Relaxed structures: Fm-3m BaS(100) on Pm-3m BaSnO3(100)

4 cells of BaS(100) on 5 of BaSnO3(100), with [01-1] along [012]; the film is strained by +2.1% and +2.1% in the plane and −0.5% along its normal. The learned potential PET-MAD placed the film on the substrate, for up to three pairs of terminations. DFT then relaxed up to 6 Å on each side of the interface, with the rest of the substrate held and the rest of the film rigid, and the same atoms of each slab alone.

The interface (49 Ba, 75 O, 24 S and 25 Sn atoms), relaxed in r2SCAN+rVV10:
173
Lattice="4.1233 8.2465 0 -8.2465 4.1233 0 0 0 50.4" pbc="T T F"
O -2.065 2.06 6.625
O -6.188 6.183 6.625
O -2.065 6.183 6.625
O 2.059 6.183 6.625
O -2.065 10.307 6.625
Ba -8.245 4.122 6.75
Ba -4.122 4.122 6.75
Ba 0.001 4.122 6.75
Ba -4.122 8.245 6.75
Ba 0.001 8.245 6.75
Sn -2.063 2.059 8.665
O 0 2.06 8.686
O -6.184 4.122 8.686
O -2.061 4.122 8.686
Sn -6.186 6.183 8.665
O -4.123 6.183 8.686
Sn -2.063 6.183 8.665
O 0 6.183 8.686
Sn 2.061 6.183 8.665
O -6.184 8.245 8.686
O -2.061 8.245 8.686
O 2.062 8.245 8.686
O -4.123 10.307 8.686
Sn -2.063 10.306 8.665
O 0 10.307 8.686
O -2.063 2.062 10.735
O -6.186 6.185 10.735
O -2.063 6.185 10.735
O 2.061 6.185 10.735
O -2.063 10.309 10.735
Ba -4.126 4.12 10.764
Ba -0.003 4.12 10.764
Ba -4.126 8.244 10.764
Ba -0.002 8.244 10.764
Ba 4.121 8.244 10.764
O -4.123 2.062 12.798
Sn -2.062 2.062 12.798
O 0 2.062 12.798
O -6.185 4.123 12.798
O -2.062 4.123 12.798
O 2.062 4.123 12.798
Sn -6.185 6.185 12.798
O -4.123 6.185 12.798
Sn -2.062 6.185 12.798
O 0 6.185 12.798
Sn 2.062 6.185 12.798
O -2.062 8.247 12.798
O 2.062 8.246 12.798
O -4.123 10.308 12.798
Sn -2.062 10.308 12.798
Ba 0 0 14.86
O -2.062 2.062 14.86
Ba -4.123 4.123 14.86
Ba 0 4.123 14.86
O -6.185 6.185 14.86
O -2.062 6.185 14.86
O 2.062 6.185 14.86
Ba -4.123 8.246 14.86
Ba 0 8.246 14.86
O -2.062 10.308 14.86
O -4.123 2.062 16.922
Sn -2.062 2.062 16.922
O 0 2.062 16.922
O -6.185 4.123 16.922
O -2.062 4.123 16.922
O 2.062 4.123 16.922
Sn -6.185 6.185 16.922
O -4.123 6.185 16.922
Sn -2.062 6.185 16.922
O 0 6.185 16.922
Sn 2.062 6.185 16.922
O -2.062 8.247 16.922
O 2.062 8.246 16.922
O -4.123 10.308 16.922
Sn -2.062 10.308 16.922
Ba 0 0 18.983
O -2.062 2.062 18.983
Ba -4.123 4.123 18.983
Ba 0 4.123 18.983
O -6.185 6.185 18.983
O -2.062 6.185 18.983
O 2.062 6.185 18.983
Ba -4.123 8.246 18.983
Ba 0 8.246 18.983
O -2.062 10.308 18.983
O -4.133 2.072 21.047
O -4.13 6.151 21.049
Sn -2.053 6.185 21.002
O -0.002 6.177 20.966
Sn 2.048 6.197 21.021
O -2.081 8.254 20.976
O 2.056 8.26 21.028
Sn -2.079 10.298 21.049
Sn -2.071 2.067 21.059
O 0.009 2.078 21.078
O -6.213 4.124 21.078
O -2.055 4.118 21.087
Sn -6.177 6.179 21.061
O -6.162 8.236 21.061
O -4.14 10.312 21.089
O 1.877 6.2 23.048
O -2.027 6.367 22.996
O -2.094 1.964 23.148
Ba 0.057 4.054 23.117
Ba -4.155 8.205 23.108
Ba 0.005 8.321 23.137
O -1.977 10.238 23.119
Ba 0.012 0.081 23.157
Ba -4.213 4.09 23.153
O -6.149 6.203 23.232
O -2.066 4.163 24.723
O -4.197 10.312 24.742
Sn -2.003 6.148 24.936
Sn 2.058 6.24 25.022
Sn -2.093 2.193 25.215
O -6.262 4.042 25.217
O 0.008 6.023 25.215
O -2.101 8.172 25.245
Sn -2.213 10.236 25.165
O -4.183 2.117 25.33
O -0.004 2.069 25.291
O -4.016 6.146 25.296
O 2.17 8.274 25.274
O 2.092 4.194 25.374
Sn -6.138 6.13 25.358
Ba -0.658 0.38 27.677
Ba 0.868 4.659 27.734
S -1.807 3.272 27.764
S -3.421 10.037 27.783
S -5.967 5.936 27.892
Ba -2.941 7.122 27.87
Ba -4.693 2.767 27.953
S 0.261 7.717 28.109
S -0.73 0.579 31.028
Ba -1.79 3.645 31.038
S 1.285 4.688 31.01
S -2.881 6.77 31.008
Ba -3.862 9.906 31.025
S -4.879 2.707 31.091
Ba -5.953 5.775 31.058
Ba 0.281 7.802 31.056
Ba -0.77 0.594 34.209
Ba -4.894 2.655 34.209
S -1.801 3.686 34.209
Ba 1.291 4.717 34.209
S -5.925 5.748 34.209
Ba -2.832 6.779 34.209
S 0.26 7.809 34.209
S -3.863 9.871 34.209
S -0.77 0.594 37.386
S -4.894 2.655 37.386
Ba -1.801 3.686 37.386
S 1.291 4.717 37.386
Ba -5.925 5.748 37.386
S -2.832 6.779 37.386
Ba 0.26 7.809 37.386
Ba -3.863 9.871 37.386
Ba -0.767 0.596 40.575
Ba -4.89 2.657 40.575
S -1.803 3.688 40.581
Ba 1.295 4.719 40.575
S -5.926 5.749 40.581
Ba -2.829 6.78 40.575
S 0.259 7.811 40.581
S -3.864 9.873 40.581
S -0.77 0.589 43.686
S -4.893 2.651 43.686
Ba -1.8 3.682 43.679
S 1.292 4.713 43.686
Ba -5.924 5.743 43.679
S -2.832 6.774 43.686
Ba 0.261 7.805 43.679
Ba -3.862 9.866 43.679

The strained slab of Fm-3m BaS(100) alone (24 Ba and 24 S atoms), relaxed in r2SCAN+rVV10:
48
Lattice="4.1233 8.2465 0 -8.2465 4.1233 0 0 0 28.8" pbc="T T F"
Ba -0.917 0.664 6.512
Ba -5.041 2.726 6.512
S -1.949 3.758 6.511
Ba 1.144 4.787 6.512
S -6.072 5.819 6.511
Ba -2.979 6.849 6.512
S 0.113 7.881 6.511
S -4.01 9.943 6.511
S -0.92 0.671 9.617
S -5.044 2.732 9.617
Ba -1.95 3.761 9.622
S 1.141 4.794 9.617
Ba -6.073 5.822 9.622
S -2.982 6.856 9.617
Ba 0.112 7.884 9.622
Ba -4.011 9.946 9.622
Ba -0.919 0.669 12.812
Ba -5.042 2.731 12.812
S -1.95 3.761 12.812
Ba 1.143 4.792 12.812
S -6.073 5.823 12.812
Ba -2.981 6.854 12.812
S 0.112 7.885 12.812
S -4.011 9.946 12.812
S -0.919 0.669 15.989
S -5.042 2.731 15.989
Ba -1.95 3.761 15.989
S 1.143 4.792 15.989
Ba -6.073 5.823 15.989
S -2.981 6.854 15.989
Ba 0.112 7.885 15.989
Ba -4.011 9.946 15.989
Ba -0.915 0.671 19.178
Ba -5.039 2.733 19.178
S -1.951 3.763 19.184
Ba 1.146 4.794 19.178
S -6.074 5.825 19.184
Ba -2.977 6.856 19.178
S 0.11 7.886 19.184
S -4.013 9.948 19.184
S -0.918 0.665 22.289
S -5.042 2.726 22.289
Ba -1.949 3.757 22.282
S 1.143 4.788 22.289
Ba -6.072 5.819 22.282
S -2.98 6.85 22.289
Ba 0.113 7.88 22.282
Ba -4.01 9.942 22.282

The interface (49 Ba, 75 O, 24 S and 25 Sn atoms), relaxed in r2SCAN+rVV10:
173
Lattice="4.1233 8.2465 0 -8.2465 4.1233 0 0 0 50.4" pbc="T T F"
Sn -2.063 2.06 6.597
O -0.001 2.059 6.578
O -6.182 4.122 6.578
O -2.059 4.122 6.578
Sn -6.187 6.184 6.597
O -4.124 6.182 6.578
Sn -2.063 6.184 6.597
O -0.001 6.182 6.578
Sn 2.06 6.184 6.597
O -6.182 8.245 6.578
O -2.059 8.245 6.578
O 2.064 8.245 6.578
O -4.124 10.306 6.578
Sn -2.063 10.307 6.597
O -0.001 10.306 6.578
O -2.062 2.061 8.623
Ba -4.125 4.12 8.569
Ba -0.002 4.12 8.569
O -6.185 6.184 8.623
O -2.062 6.184 8.623
O 2.062 6.184 8.623
Ba -4.125 8.243 8.569
Ba -0.002 8.243 8.569
Ba 4.122 8.243 8.569
O -2.062 10.307 8.623
O -4.123 2.061 10.679
Sn -2.061 2.06 10.685
O 0.001 2.061 10.679
O -6.183 4.122 10.68
O -2.059 4.122 10.68
Sn -6.184 6.183 10.685
O -4.123 6.184 10.679
Sn -2.061 6.183 10.685
O 0.001 6.184 10.679
Sn 2.062 6.183 10.685
O -6.183 8.245 10.68
O -2.059 8.245 10.68
O 2.064 8.245 10.68
O -4.122 10.308 10.679
Sn -2.061 10.306 10.685
Ba 0 0 12.74
O -2.062 2.062 12.74
Ba -4.123 4.123 12.74
Ba 0 4.123 12.74
O -6.185 6.185 12.74
O -2.062 6.185 12.74
O 2.062 6.185 12.74
Ba -4.123 8.246 12.74
Ba 0 8.246 12.74
O -2.062 10.308 12.74
O -4.123 2.062 14.801
Sn -2.062 2.062 14.801
O 0 2.062 14.801
O -6.185 4.123 14.801
O -2.062 4.123 14.801
O 2.062 4.123 14.801
Sn -6.185 6.185 14.801
O -4.123 6.185 14.801
Sn -2.062 6.185 14.801
O 0 6.185 14.801
Sn 2.062 6.185 14.801
O -2.062 8.247 14.801
O 2.062 8.246 14.801
O -4.123 10.308 14.801
Sn -2.062 10.308 14.801
Ba 0 0 16.863
O -2.062 2.062 16.863
Ba -4.123 4.123 16.863
Ba 0 4.123 16.863
O -6.185 6.185 16.863
O -2.062 6.185 16.863
O 2.062 6.185 16.863
Ba -4.123 8.246 16.863
Ba 0 8.246 16.863
O -2.062 10.308 16.863
O -4.123 2.062 18.924
Sn -2.062 2.062 18.924
O 0 2.062 18.924
O -6.185 4.123 18.924
O -2.062 4.123 18.924
O 2.062 4.123 18.924
Sn -6.185 6.185 18.924
O -4.123 6.185 18.924
Sn -2.062 6.185 18.924
O 0 6.185 18.924
Sn 2.062 6.185 18.924
O -2.062 8.247 18.924
O 2.062 8.246 18.924
O -4.123 10.308 18.924
Sn -2.062 10.308 18.924
O -2.061 2.067 20.954
Ba -8.23 4.114 20.959
Ba -4.138 4.132 20.961
Ba 0.007 4.139 20.96
O -6.17 6.176 20.991
O -2.055 6.198 20.994
O 2.055 6.169 20.989
Ba -4.122 8.247 20.966
Ba -0.01 8.231 20.96
O -2.076 10.314 20.992
O 2.057 8.234 22.947
O -4.133 2.067 22.959
Sn -2.065 2.054 22.981
O 0.009 2.06 22.964
O -2.06 4.13 22.976
O 2.052 4.162 23.029
O -4.158 6.174 23.041
O -4.083 10.321 23.041
O -6.183 4.125 23.133
Sn -6.195 6.226 23.08
Sn -2.101 6.172 23.087
O -0.005 6.179 23.132
Sn 2.099 6.198 23.077
O -2.051 8.21 23.05
Sn -2.045 10.271 23.085
Ba -8.183 4.245 24.944
Ba -0.127 4.16 24.943
O -2.065 2.036 24.962
Ba -4.17 4.002 24.952
Ba 0.119 8.174 24.955
Ba -4.133 8.265 25.005
O -6.32 6.35 25.138
O 2.209 6.323 25.133
O -2.214 6.047 25.156
O -1.917 10.171 25.152
Ba -2.866 5.401 28.021
Ba -1.156 9.574 28.033
S -2.025 2.22 28.097
Ba 1.183 2.994 28.073
S -6.201 4.211 28.057
S 0.015 6.332 28.058
Ba 2.921 7.191 28.087
S -4.113 8.353 28.171
Ba -2.051 2.178 31.19
S 1.066 3.185 31.201
Ba -6.163 4.226 31.215
S -3.064 5.281 31.196
Ba 0.008 6.295 31.216
S 3.091 7.307 31.203
S -1.032 9.4 31.196
Ba -4.103 8.349 31.268
S -2.046 2.17 34.396
Ba 1.046 3.201 34.396
S -6.17 4.232 34.396
Ba -3.077 5.263 34.396
S 0.015 6.293 34.396
Ba 3.108 7.324 34.396
S -4.108 8.355 34.396
Ba -1.016 9.386 34.396
Ba -2.046 2.17 37.574
S 1.046 3.201 37.574
Ba -6.17 4.232 37.574
S -3.077 5.263 37.574
Ba 0.015 6.293 37.574
S 3.108 7.324 37.574
Ba -4.108 8.355 37.574
S -1.016 9.386 37.574
S -2.048 2.172 40.768
Ba 1.05 3.203 40.762
S -6.171 4.233 40.768
Ba -3.073 5.264 40.762
S 0.014 6.295 40.768
Ba 3.112 7.326 40.762
S -4.109 8.357 40.768
Ba -1.012 9.388 40.762
Ba -2.045 2.166 43.867
S 1.047 3.197 43.873
Ba -6.168 4.227 43.867
S -3.077 5.258 43.873
Ba 0.016 6.289 43.867
S 3.108 7.32 43.873
Ba -4.107 8.35 43.867
S -1.015 9.382 43.873
